Relaxed crystal structures

LuPtAl (P-62m), relaxed in r2SCAN:
{"group": "P-62m", "cell": {"a": 6.894, "c": 4.1}, "sites": [["Lu", "3f", 0.4147, 0, 0], ["Pt", "1a", 0, 0, 0], ["Pt", "2d", "1/3", "2/3", 0.5], ["Al", "3g", 0.7606, 0, 0.5]]}

PrPtAl (P-62m), relaxed in r2SCAN:
{"group": "P-62m", "cell": {"a": 7.26, "c": 4.209}, "sites": [["Pr", "3f", 0.4209, 0, 0], ["Pt", "1a", 0, 0, 0], ["Pt", "2d", "1/3", "2/3", 0.5], ["Al", "3g", 0.7733, 0, 0.5]]}

Pr3PdPt2Al3 (P-62m), relaxed in r2SCAN:
{"group": "P-62m", "cell": {"a": 7.243, "c": 4.236}, "sites": [["Pr", "3f", 0.4207, 0, 0], ["Pd", "1a", 0, 0, 0], ["Pt", "2d", "1/3", "2/3", 0.5], ["Al", "3g", 0.7711, 0, 0.5]]}

LuPdSn (P-62m), relaxed in r2SCAN:
{"group": "P-62m", "cell": {"a": 7.462, "c": 3.885}, "sites": [["Lu", "3f", 0.4036, 0, 0], ["Pd", "1a", 0, 0, 0], ["Pd", "2d", "1/3", "2/3", 0.5], ["Sn", "3g", 0.7379, 0, 0.5]]}

PrPtSn (P-62m), relaxed in r2SCAN:
{"group": "P-62m", "cell": {"a": 7.642, "c": 4.158}, "sites": [["Pr", "3f", 0.4108, 0, 0], ["Pt", "1a", 0, 0, 0], ["Pt", "2d", "1/3", "2/3", 0.5], ["Sn", "3g", 0.7488, 0, 0.5]]}

Pr3Pd2PtAl3 (P-62m), relaxed in r2SCAN:
{"group": "P-62m", "cell": {"a": 7.278, "c": 4.214}, "sites": [["Pr", "3f", 0.4208, 0, 0], ["Pt", "1a", 0, 0, 0], ["Pd", "2d", "1/3", "2/3", 0.5], ["Al", "3g", 0.7764, 0, 0.5]]}
